Relaxed crystal structures

ThPt2B2C (I4/mmm), relaxed in r2SCAN:
{"group": "I4/mmm", "cell": {"a": 3.823, "c": 10.934}, "sites": [["Th", "2a", 0, 0, 0], ["Pt", "4d", 0, 0.5, 0.25], ["B", "4e", 0, 0, 0.3637], ["C", "2b", 0, 0, 0.5]]}

Th2CN (R-3m), relaxed in PBE:
{"group": "R-3m", "cell": {"a": 3.743, "c": 18.198}, "sites": [["Th", "6c", 0, 0, 0.2503], ["N", "3a", 0, 0, 0], ["C", "3b", 0, 0, 0.5]]}

YThC4 (P4/mmm), relaxed in r2SCAN:
{"group": "P4/mmm", "cell": {"a": 3.751, "c": 6.302}, "sites": [["Th", "1a", 0, 0, 0], ["Y", "1d", 0.5, 0.5, 0.5], ["C", "2g", 0, 0, 0.3977], ["C", "2h", 0.5, 0.5, 0.1057]]}

YTh3C4 (Pm-3m), relaxed in r2SCAN:
{"group": "Pm-3m", "cell": {"a": 5.281}, "sites": [["Y", "1a", 0, 0, 0], ["Th", "3c", 0, 0.5, 0.5], ["C", "1b", 0.5, 0.5, 0.5], ["C", "3d", 0.5, 0, 0]]}

Th2C2N (C2/m), relaxed in r2SCAN:
{"group": "C2/m", "cell": {"a": 7.045, "b": 3.698, "c": 7.313, "beta": 121.14}, "sites": [["Th", "4i", 0.5088, 0, 0.259], ["C", "4i", 0.1113, 0, 0.0633], ["N", "2c", 0, 0, 0.5]]}

ThIrC2 (Amm2), relaxed in r2SCAN:
{"group": "Amm2", "cell": {"a": 3.847, "b": 4.67, "c": 6.567}, "sites": [["Th", "2a", 0, 0, 0], ["Ir", "2b", 0.5, 0, 0.6134], ["C", "4e", 0.5, 0.1503, 0.3102]]}

YThC2N (Cm), relaxed in r2SCAN:
{"group": "Cm", "cell": {"a": 6.802, "b": 3.61, "c": 7.235, "beta": 120.21}, "sites": [["Th", "2a", 0.509, 0, 0.259], ["Y", "2a", 0.4732, 0, 0.7231], ["C", "2a", 0.0918, 0, 0.0349], ["C", "2a", 0.8695, 0, 0.9073], ["N", "2a", -0.0354, 0, 0.4704]]}

LaTh3C3N (Pm-3m), relaxed in PBE:
{"group": "Pm-3m", "cell": {"a": 5.326}, "sites": [["La", "1a", 0, 0, 0], ["Th", "3c", 0, 0.5, 0.5], ["N", "1b", 0.5, 0.5, 0.5], ["C", "3d", 0.5, 0, 0]]}

Th3C2N (P-3m1), relaxed in PBEsol:
{"group": "P-3m1", "cell": {"a": 3.725, "c": 9.065}, "sites": [["N", "1a", 0, 0, 0], ["Th", "2d", "1/3", "2/3", 0.1649], ["Th", "1b", 0, 0, 0.5], ["C", "2d", "1/3", "2/3", 0.6754]]}
